Relaxed crystal structures

Re3B4 (P63/mmc), relaxed in r2SCAN:
{"group": "P6_3/mmc", "cell": {"a": 2.879, "c": 19.259}, "sites": [["Re", "2c", "1/3", "2/3", 0.25], ["Re", "4f", "1/3", "2/3", 0.5563], ["B", "4f", "1/3", "2/3", 0.6712], ["B", "4f", "1/3", "2/3", 0.1341]]}

Re3B4 (P63/mmc), relaxed in PBEsol:
{"group": "P6_3/mmc", "cell": {"a": 2.867, "c": 19.231}, "sites": [["Re", "2c", "1/3", "2/3", 0.25], ["Re", "4f", "1/3", "2/3", 0.5561], ["B", "4f", "1/3", "2/3", 0.6712], ["B", "4f", "1/3", "2/3", 0.134]]}

Os3B4 (P63/mmc), relaxed in r2SCAN:
{"group": "P6_3/mmc", "cell": {"a": 2.915, "c": 18.577}, "sites": [["Os", "2d", "1/3", "2/3", 0.75], ["Os", "4f", "1/3", "2/3", 0.5971], ["B", "4f", "1/3", "2/3", 0.1746], ["B", "4f", "1/3", "2/3", 0.0212]]}

Re3B4 (P63/mmc), relaxed in r2SCAN:
{"group": "P6_3/mmc", "cell": {"a": 2.937, "c": 18.516}, "sites": [["Re", "2b", 0, 0, 0.25], ["Re", "4f", "1/3", "2/3", 0.5998], ["B", "4f", "1/3", "2/3", 0.1743], ["B", "4f", "1/3", "2/3", 0.0181]]}

Re3B4 (P-3m1), relaxed in r2SCAN:
{"group": "P-3m1", "cell": {"a": 2.879, "c": 19.25}, "sites": [["Re", "2d", "1/3", "2/3", 0.0965], ["Re", "2d", "1/3", "2/3", 0.7908], ["Re", "2d", "1/3", "2/3", 0.4028], ["B", "2d", "1/3", "2/3", 0.9815], ["B", "2d", "1/3", "2/3", 0.6759], ["B", "2d", "1/3", "2/3", 0.287], ["B", "2d", "1/3", "2/3", 0.5186]]}

Re24CuB32 (P-3m1), no spin, relaxed in r2SCAN:
{"group": "P-3m1", "cell": {"a": 5.818, "c": 19.527}, "sites": [["Cu", "1a", 0, 0, 0], ["Re", "6i", 0.1672, 0.8328, 0.2534], ["Re", "2d", "1/3", "2/3", 0.7444], ["Re", "6i", 0.1664, 0.8336, 0.556], ["Re", "2d", "1/3", "2/3", 0.4438], ["Re", "6i", 0.1833, 0.8167, 0.9343], ["Re", "2d", "1/3", "2/3", 0.0621], ["B", "6i", 0.1664, 0.8336, 0.6684], ["B", "2d", "1/3", "2/3", 0.3313], ["B", "6i", 0.1659, 0.8341, 0.8234], ["B", "2d", "1/3", "2/3", 0.1749], ["B", "6i", 0.1683, 0.8317, 0.1377], ["B", "2d", "1/3", "2/3", 0.8552], ["B", "6i", 0.1666, 0.8334, 0.3687], ["B", "2d", "1/3", "2/3", 0.6306]]}

Re3B4 (Cmcm), relaxed in r2SCAN:
{"group": "Cmcm", "cell": {"a": 2.872, "b": 21.08, "c": 4.582}, "sites": [["Re", "4c", 0, 0.2753, 0.25], ["Re", "4c", 0, 0.4688, 0.25], ["Re", "4c", 0, 0.0798, 0.25], ["B", "8f", 0, 0.3718, 0.0557], ["B", "8f", 0, 0.1765, 0.0538]]}
